Relaxed structures: Fm-3m Ag(111) on Cmcm ZrGe2(021)

9 cells of Ag(111) on 2 of ZrGe2(021), with [2-31] along [100]; the film is strained by +1.2% and −2.0% in the plane and +0.5% along its normal. The learned potential PET-MAD placed the film on the substrate, for up to three pairs of terminations. DFT then relaxed up to 6 Å on each side of the interface, with the rest of the substrate held and the rest of the film rigid, and the same atoms of each slab alone.

The interface (Ag45Ge32Zr16), relaxed in r2SCAN+rVV10:
93
Lattice="-7.62 0 0 1.905 -8.4493 0 0 0 38.4" pbc="T T F"
Ge -3.809 -3.385 7.307
Ge 0.001 -3.385 7.307
Ge -3.806 -7.29 7.624
Ge 0.004 -7.29 7.624
Zr -5.715 -1.574 8.45
Zr -1.905 -1.574 8.45
Zr -5.717 -5.183 8.629
Zr -1.907 -5.183 8.629
Ge -5.711 -8.003 9.205
Ge -1.901 -8.003 9.205
Ge -3.811 -3.15 9.779
Ge -0.001 -3.15 9.779
Ge -3.812 -5.571 10.595
Ge -0.002 -5.571 10.595
Ge -5.715 -0.462 11.055
Ge -1.905 -0.462 11.055
Zr -5.716 -3.252 11.805
Zr -1.906 -3.252 11.805
Zr -5.717 -6.968 12.043
Zr -1.907 -6.968 12.043
Ge -3.81 -1.297 12.73
Ge 0 -1.297 12.73
Ge -3.81 -4.735 13.122
Ge 0 -4.735 13.122
Ge -3.81 -7.138 14.028
Ge 0 -7.138 14.028
Ge -5.715 -2.126 14.419
Ge -1.905 -2.126 14.419
Zr -5.717 -4.922 15.145
Zr -1.909 -4.929 15.145
Zr -3.823 -0.168 15.36
Zr -0.008 -0.166 15.361
Ge -3.803 -2.975 16.102
Ge -0.002 -2.977 16.099
Ge -3.809 -6.408 16.53
Ge -0.002 -6.411 16.532
Ge -5.726 -0.42 17.312
Ge -1.921 -0.423 17.289
Ge -5.713 -3.805 17.886
Ge -1.904 -3.829 17.923
Zr -5.71 -6.661 18.517
Zr -1.909 -6.678 18.531
Zr -3.82 -1.815 18.719
Zr -0.044 -1.817 18.701
Ge 0.047 -4.682 19.435
Ge -3.825 -4.62 19.476
Ge -3.84 -8.411 19.749
Ge 0.002 -8.367 19.712
Ag -6.305 -2.092 21.522
Ag -3.006 -5.968 21.614
Ag -5.727 -4.933 21.551
Ag -3.622 -3.099 21.645
Ag -0.274 -6.689 21.662
Ag -0.873 -3.969 21.707
Ag -1.472 -1.324 21.736
Ag -4.114 -0.273 21.703
Ag -5.258 -7.731 21.762
Ag -0.689 -8.42 24.036
Ag -3.468 -7.509 24.017
Ag 1.381 -6.523 24.04
Ag -1.377 -5.608 24.026
Ag -4.112 -4.7 23.992
Ag 0.793 -3.734 23.99
Ag -4.721 -1.867 23.997
Ag 0.148 -0.953 24.031
Ag -1.996 -2.82 24.057
Ag 0.932 -8.157 26.372
Ag -1.82 -7.218 26.372
Ag -4.572 -6.28 26.372
Ag 0.297 -5.341 26.372
Ag -2.455 -4.402 26.372
Ag -5.207 -3.463 26.372
Ag -0.338 -2.524 26.372
Ag -3.09 -1.585 26.372
Ag -5.842 -0.647 26.372
Ag -5.05 -7.876 28.724
Ag -0.182 -6.937 28.724
Ag -2.934 -5.999 28.724
Ag -5.685 -5.06 28.724
Ag -0.817 -4.121 28.724
Ag -3.569 -3.182 28.724
Ag -6.32 -2.243 28.724
Ag -1.452 -1.304 28.724
Ag -4.204 -0.366 28.724
Ag -3.412 -7.592 31.098
Ag 1.456 -6.653 31.098
Ag -1.296 -5.714 31.098
Ag -4.048 -4.776 31.098
Ag 0.821 -3.837 31.098
Ag -1.931 -2.898 31.098
Ag -4.683 -1.959 31.098
Ag 0.186 -1.02 31.098
Ag -2.566 -0.082 31.098

The strained slab of Fm-3m Ag(111) alone (Ag45), relaxed in r2SCAN+rVV10:
45
Lattice="-7.62 0 0 1.905 -8.4493 0 0 0 23.04" pbc="T T F"
Ag -5.108 -7.793 6.795
Ag -0.241 -6.855 6.795
Ag -2.993 -5.916 6.797
Ag -5.743 -4.975 6.793
Ag -0.872 -4.041 6.795
Ag -3.625 -3.102 6.796
Ag -6.378 -2.158 6.795
Ag -1.512 -1.221 6.798
Ag -4.262 -0.284 6.797
Ag -3.468 -7.512 9.166
Ag 1.4 -6.574 9.165
Ag -1.351 -5.636 9.167
Ag -4.104 -4.695 9.167
Ag 0.766 -3.757 9.166
Ag -1.986 -2.818 9.167
Ag -4.738 -1.881 9.167
Ag 0.132 -0.94 9.167
Ag -2.622 0 9.167
Ag 0.926 -8.174 11.521
Ag -1.826 -7.235 11.521
Ag -4.578 -6.296 11.521
Ag 0.291 -5.358 11.521
Ag -2.461 -4.419 11.521
Ag -5.213 -3.48 11.521
Ag -0.344 -2.541 11.521
Ag -3.096 -1.602 11.521
Ag -5.848 -0.664 11.521
Ag -5.056 -7.893 13.873
Ag -0.188 -6.954 13.873
Ag -2.94 -6.016 13.873
Ag -5.691 -5.077 13.873
Ag -0.823 -4.138 13.873
Ag -3.575 -3.199 13.873
Ag -6.326 -2.26 13.873
Ag -1.458 -1.321 13.873
Ag -4.21 -0.383 13.873
Ag -3.419 -7.609 16.247
Ag 1.45 -6.67 16.247
Ag -1.302 -5.731 16.247
Ag -4.054 -4.793 16.247
Ag 0.815 -3.854 16.247
Ag -1.937 -2.915 16.247
Ag -4.689 -1.976 16.247
Ag 0.18 -1.037 16.247
Ag -2.572 -0.099 16.247
